Relaxed structures: P43212 ZnP2(001) on P63mc AlN(10-10)

3 cells of ZnP2(001) on 5 of AlN(10-10), with [100] along [0001]; the film is strained by +2.6% and −1.3% in the plane and −0.4% along its normal. The learned potential PET-MAD placed the film on the substrate, for up to three pairs of terminations. DFT then relaxed up to 6 Å on each side of the interface, with the rest of the substrate held and the rest of the film rigid, and the same atoms of each slab alone.

The interface (70 Al, 70 N, 48 P and 24 Zn atoms), relaxed in r2SCAN+rVV10:
212
Lattice="0 4.9718 0 -15.5079 0 0 0 0 50.4" pbc="T T F"
N -12.408 3.088 7.545
N -9.306 3.088 7.545
N -6.205 3.088 7.545
N -3.103 3.088 7.545
N -0.002 3.088 7.545
Al -12.409 4.838 7.742
Al -9.308 4.838 7.742
Al -6.206 4.838 7.742
Al -3.104 4.838 7.742
Al -0.003 4.838 7.742
Al -13.958 2.504 8.312
Al -10.856 2.504 8.312
Al -7.755 2.504 8.312
Al -4.653 2.504 8.312
Al -1.552 2.504 8.312
N -13.96 0.605 8.375
N -10.858 0.605 8.375
N -7.757 0.605 8.375
N -4.655 0.605 8.375
N -1.553 0.605 8.375
N -13.958 3.065 10.185
N -10.857 3.065 10.185
N -7.755 3.065 10.185
N -4.654 3.065 10.185
N -1.552 3.065 10.185
Al -13.958 4.949 10.221
Al -10.857 4.949 10.221
Al -7.755 4.949 10.221
Al -4.654 4.949 10.221
Al -1.552 4.949 10.221
N -12.408 0.586 11.071
N -9.306 0.586 11.071
N -6.205 0.586 11.071
N -3.103 0.586 11.071
N -0.002 0.586 11.071
Al -12.407 2.49 11.067
Al -9.306 2.49 11.067
Al -6.204 2.49 11.067
Al -3.103 2.49 11.067
Al -0.001 2.49 11.067
N -12.406 3.066 12.866
N -9.305 3.066 12.866
N -6.203 3.066 12.866
N -3.102 3.066 12.866
N 0 3.066 12.866
Al -12.406 4.963 12.866
Al -9.305 4.963 12.866
Al -6.203 4.963 12.866
Al -3.102 4.963 12.866
Al 0 4.963 12.866
N -13.957 0.58 13.761
N -10.855 0.58 13.761
N -7.754 0.58 13.761
N -4.652 0.58 13.761
N -1.551 0.58 13.761
Al -13.957 2.478 13.761
Al -10.855 2.478 13.761
Al -7.754 2.478 13.761
Al -4.652 2.478 13.761
Al -1.551 2.478 13.761
N -13.957 3.066 15.552
N -10.855 3.066 15.552
N -7.754 3.066 15.552
N -4.652 3.066 15.552
N -1.551 3.066 15.552
Al -13.957 4.963 15.552
Al -10.855 4.963 15.552
Al -7.754 4.963 15.552
Al -4.652 4.963 15.552
Al -1.551 4.963 15.552
N -12.406 0.58 16.447
N -9.305 0.58 16.447
N -6.203 0.58 16.447
N -3.102 0.58 16.447
N 0 0.58 16.447
Al -12.406 2.478 16.447
Al -9.305 2.478 16.447
Al -6.203 2.478 16.447
Al -3.102 2.478 16.447
Al 0 2.478 16.447
N -12.406 3.066 18.238
N -9.305 3.066 18.238
N -6.203 3.066 18.238
N -3.102 3.066 18.238
N 0 3.066 18.238
Al -12.406 4.963 18.238
Al -9.305 4.963 18.238
Al -6.203 4.963 18.238
Al -3.102 4.963 18.238
Al 0 4.963 18.238
N -13.957 0.58 19.133
N -10.855 0.58 19.133
N -7.754 0.58 19.133
N -4.652 0.58 19.133
N -1.551 0.58 19.133
Al -13.957 2.478 19.133
Al -10.855 2.478 19.133
Al -7.754 2.478 19.133
Al -4.652 2.478 19.133
Al -1.551 2.478 19.133
Al -10.849 0.001 20.926
N -13.963 3.066 20.921
N -10.855 3.072 20.927
N -7.76 3.066 20.918
N -4.629 3.07 20.929
N -1.56 3.067 20.942
Al -13.97 4.965 20.93
Al -7.752 4.965 20.924
Al -4.643 4.971 20.93
Al -1.55 4.97 20.944
N -12.418 0.581 21.793
N -9.296 0.581 21.816
N -6.204 0.583 21.798
N -3.093 0.579 21.83
Al -12.402 2.469 21.789
Al -9.31 2.471 21.803
Al -6.189 2.469 21.765
Al -0.008 2.472 21.793
N -15.505 0.578 21.873
Al -3.104 2.474 21.868
N -6.205 3.088 23.539
Al -12.361 0.005 23.598
Al -6.161 0.009 23.62
N -15.491 3.075 23.597
N -12.413 3.08 23.595
N -9.301 3.089 23.628
Al -9.336 0.014 23.651
Al -3.14 0.017 23.656
N -3.098 3.079 23.72
Al -0.009 4.968 23.715
Al -13.947 2.382 24.29
Al -7.732 2.406 24.255
N -10.864 0.617 24.417
N -13.906 0.584 24.541
N -7.747 0.607 24.456
N -4.661 0.612 24.459
N -1.588 0.599 24.532
Al -10.854 2.421 24.474
Al -4.717 2.422 24.505
Al -1.504 2.438 24.489
Zn -7.562 0.074 26.355
Zn -2.28 0.098 26.408
Zn -13.026 0.167 26.359
P -5.802 3.344 26.594
P -11.236 3.445 26.609
P -0.819 3.204 26.737
P -9.427 4.255 27.661
P -12.068 1.824 27.785
P -6.814 1.819 27.794
P -14.661 4.191 27.807
P -4.178 4.284 27.764
P -1.744 1.765 27.985
P -8.52 2.708 28.928
P -13.7 2.666 29.026
Zn -10.233 1.009 29.09
P -3.414 2.717 29.071
Zn -15.396 0.988 29.218
Zn -5.073 1.006 29.171
Zn -12.909 3.574 31.038
Zn -7.762 3.552 31.005
P -11.165 0.25 31.139
Zn -2.581 3.568 31.059
P -6.016 0.228 31.163
P -0.847 0.225 31.186
P -14.753 4.335 32.348
P -9.583 4.335 32.348
P -4.414 4.335 32.348
P -12.067 1.83 32.419
P -6.898 1.83 32.419
P -1.729 1.83 32.419
P -10.478 2.726 33.588
P -5.309 2.726 33.588
P -0.139 2.726 33.588
Zn -13.91 1.088 33.742
Zn -8.741 1.088 33.742
Zn -3.571 1.088 33.742
Zn -11.411 3.488 35.593
Zn -6.242 3.488 35.593
Zn -1.073 3.488 35.593
P -13.128 0.181 35.756
P -7.959 0.181 35.756
P -2.789 0.181 35.756
P -12.197 1.727 36.964
P -7.027 1.727 36.964
P -1.858 1.727 36.964
P -14.796 4.282 36.951
P -9.627 4.282 36.951
P -4.458 4.282 36.951
P -10.524 0.877 38.161
P -5.355 0.877 38.161
P -0.185 0.877 38.161
Zn -13.97 2.537 38.319
Zn -8.8 2.537 38.319
Zn -3.631 2.537 38.319
Zn -11.321 4.955 40.168
Zn -6.152 4.955 40.168
Zn -0.982 4.955 40.168
P -13.032 3.307 40.305
P -7.862 3.307 40.305
P -2.693 3.307 40.305
P -14.623 4.23 41.457
P -9.453 4.23 41.457
P -4.284 4.23 41.457
P -12.231 1.668 41.587
P -7.061 1.668 41.587
P -1.892 1.668 41.587
Zn -15.338 2.249 42.461
Zn -10.169 2.249 42.461
Zn -5 2.249 42.461
P -13.668 0.677 42.892
P -8.499 0.677 42.892
P -3.33 0.677 42.892

The strained slab of P43212 ZnP2(001) alone (48 P and 24 Zn atoms), relaxed in r2SCAN+rVV10:
72
Lattice="0 4.9718 0 -15.5079 0 0 0 0 30.24" pbc="T T F"
P -10.978 3.193 6.876
P -5.809 3.193 6.876
P -0.639 3.193 6.876
Zn -12.604 4.822 7.295
Zn -7.435 4.822 7.295
Zn -2.265 4.822 7.295
P -14.646 4.169 8.228
P -9.477 4.169 8.228
P -4.308 4.169 8.228
P -11.974 1.845 8.26
P -6.804 1.845 8.26
P -1.635 1.845 8.26
P -13.677 2.657 9.459
P -8.508 2.657 9.459
P -3.338 2.657 9.459
Zn -15.389 0.985 9.61
Zn -10.219 0.985 9.61
Zn -5.05 0.985 9.61
Zn -12.902 3.549 11.481
Zn -7.733 3.549 11.481
Zn -2.563 3.549 11.481
P -11.163 0.221 11.609
P -5.994 0.221 11.609
P -0.825 0.221 11.609
P -14.732 4.321 12.792
P -9.563 4.321 12.792
P -4.393 4.321 12.792
P -12.046 1.816 12.863
P -6.877 1.816 12.863
P -1.708 1.816 12.863
P -10.457 2.712 14.032
P -5.288 2.712 14.032
P -0.118 2.712 14.032
Zn -13.889 1.075 14.186
Zn -8.72 1.075 14.186
Zn -3.55 1.075 14.186
Zn -11.391 3.474 16.037
Zn -6.221 3.474 16.037
Zn -1.052 3.474 16.037
P -13.107 0.168 16.2
P -7.938 0.168 16.2
P -2.769 0.168 16.2
P -12.176 1.713 17.408
P -7.006 1.713 17.408
P -1.837 1.713 17.408
P -14.776 4.268 17.395
P -9.606 4.268 17.395
P -4.437 4.268 17.395
P -10.503 0.864 18.605
P -5.334 0.864 18.605
P -0.165 0.864 18.605
Zn -13.949 2.523 18.763
Zn -8.779 2.523 18.763
Zn -3.61 2.523 18.763
Zn -11.3 4.942 20.611
Zn -6.131 4.942 20.611
Zn -0.962 4.942 20.611
P -13.011 3.293 20.749
P -7.841 3.293 20.749
P -2.672 3.293 20.749
P -14.602 4.217 21.901
P -9.432 4.217 21.901
P -4.263 4.217 21.901
P -12.21 1.655 22.031
P -7.041 1.655 22.031
P -1.871 1.655 22.031
Zn -15.318 2.236 22.904
Zn -10.148 2.236 22.904
Zn -4.979 2.236 22.904
P -13.648 0.663 23.336
P -8.478 0.663 23.336
P -3.309 0.663 23.336
